Relaxed structures: P6/mmm LaZn5(0001) on P63/mmc Ru(0001)

1 cell of LaZn5(0001) on 4 of Ru(0001), with [2-1-10] along [11-20]; the film is strained by −0.2% and −0.2% in the plane and +0.2% along its normal. The learned potential PET-MAD placed the film on the substrate, for up to three pairs of terminations. DFT then relaxed up to 6 Å on each side of the interface, with the rest of the substrate held and the rest of the film rigid, and the same atoms of each slab alone.

The interface (3 La, 24 Ru and 15 Zn atoms), relaxed in r2SCAN+rVV10:
42
Lattice="5.3983 0 0 -2.6992 4.6751 0 0 0 36" pbc="T T F"
Ru 0.001 1.557 6.509
Ru 2.7 1.557 6.509
Ru -1.349 3.895 6.509
Ru 1.35 3.895 6.509
Ru 1.35 0.779 8.562
Ru 4.049 0.779 8.562
Ru 0 3.117 8.562
Ru 2.699 3.117 8.562
Ru -0.001 1.557 10.713
Ru 2.699 1.557 10.713
Ru -1.35 3.895 10.713
Ru 1.349 3.895 10.713
Ru 1.338 0.787 12.849
Ru -0.012 3.122 12.85
Ru 2.686 3.12 12.849
Ru 4.04 0.783 12.853
Ru -1.359 3.9 14.944
Ru -0.001 1.563 14.976
Ru 2.694 1.56 14.977
Ru 1.344 3.892 14.976
Ru 1.341 0.755 17.039
Ru 4.041 0.782 17.025
Ru -0.03 3.133 17.039
Ru 2.714 3.134 17.039
Zn -0.001 1.561 19.139
Zn 2.687 1.564 19.138
Zn 1.345 3.893 19.139
La -1.358 3.899 21.092
Zn 4.045 0.78 21.214
Zn 1.34 2.341 21.204
Zn -0.005 1.561 23.278
Zn 2.692 1.561 23.272
Zn 1.343 3.897 23.278
Zn 4.04 0.779 25.382
Zn 1.346 2.338 25.382
La -1.355 3.9 25.372
Zn -0.005 1.559 27.478
Zn 2.69 1.557 27.482
Zn 1.338 3.898 27.482
Zn 4.047 0.786 29.572
Zn 1.343 2.339 29.575
La -1.355 3.9 29.566

The strained slab of P6/mmm LaZn5(0001) alone (3 La and 15 Zn atoms), relaxed in r2SCAN+rVV10:
18
Lattice="5.3983 0 0 -2.6992 4.6751 0 0 0 24" pbc="T T F"
Zn -0.001 1.556 6.702
Zn 2.698 1.556 6.655
Zn 1.348 3.894 6.702
La -1.352 3.893 8.762
Zn 4.066 0.765 8.885
Zn 1.329 2.345 8.884
Zn 2.698 1.556 10.943
Zn -0.002 1.556 10.97
Zn 1.348 3.893 10.97
La -1.35 3.895 13.047
Zn 4.045 0.775 13.057
Zn 1.351 2.334 13.057
Zn 0 1.554 15.154
Zn 2.695 1.552 15.158
Zn 1.343 3.893 15.158
Zn 4.052 0.781 17.247
La -1.35 3.895 17.242
Zn 1.348 2.334 17.251

The interface (3 La, 24 Ru and 15 Zn atoms), relaxed in r2SCAN+rVV10:
42
Lattice="5.3983 0 0 -2.6992 4.6751 0 0 0 38.4" pbc="T T F"
Ru 0.001 1.557 7.547
Ru 2.7 1.557 7.547
Ru -1.349 3.895 7.547
Ru 1.35 3.895 7.547
Ru 1.35 0.779 9.599
Ru 4.049 0.779 9.599
Ru 0 3.117 9.599
Ru 2.699 3.117 9.599
Ru -0.001 1.557 11.75
Ru 2.699 1.557 11.75
Ru -1.35 3.895 11.75
Ru 1.349 3.895 11.75
Ru 1.344 0.773 13.88
Ru 4.039 0.783 13.895
Ru -0.018 3.125 13.884
Ru 2.7 3.123 13.88
Ru 0.018 1.569 15.986
Ru 2.672 1.572 15.991
Ru -1.357 3.899 16.023
Ru 1.348 3.872 15.986
Ru 4.045 0.78 17.955
Ru 1.347 0.787 18.132
Ru 0.003 3.113 18.117
Ru 2.69 3.113 18.132
Zn 1.342 2.341 20.291
Zn -1.349 3.894 20.276
La 4.044 0.781 20.597
Zn 1.346 0.779 22.483
Zn -0.002 3.116 22.478
Zn 2.696 3.118 22.483
La 4.048 0.778 24.578
Zn 1.342 2.34 24.581
Zn -1.344 3.892 24.579
Zn 1.348 0.778 26.682
Zn -0.001 3.118 26.681
Zn 2.699 3.114 26.681
Zn 1.346 2.337 28.733
Zn -1.35 3.895 28.734
La 4.049 0.78 28.805
Zn 1.346 0.775 30.904
Zn -0.003 3.12 30.906
Zn 2.693 3.111 30.904

The strained slab of P6/mmm LaZn5(0001) alone (3 La and 15 Zn atoms), relaxed in r2SCAN+rVV10:
18
Lattice="5.3983 0 0 -2.6992 4.6751 0 0 0 24" pbc="T T F"
La 4.053 0.777 6.746
Zn 1.361 2.333 6.697
Zn -1.352 3.898 6.697
Zn 1.354 0.777 8.836
Zn 0.004 3.115 8.817
Zn 2.704 3.115 8.837
La 4.053 0.777 10.927
Zn 1.344 2.341 10.925
Zn -1.335 3.889 10.925
Zn 1.354 0.776 13.025
Zn 0.005 3.116 13.024
Zn 2.705 3.112 13.024
La 4.054 0.778 15.149
Zn 1.352 2.336 15.076
Zn -1.344 3.893 15.077
Zn 1.352 0.774 17.247
Zn 0.003 3.118 17.25
Zn 2.699 3.11 17.247
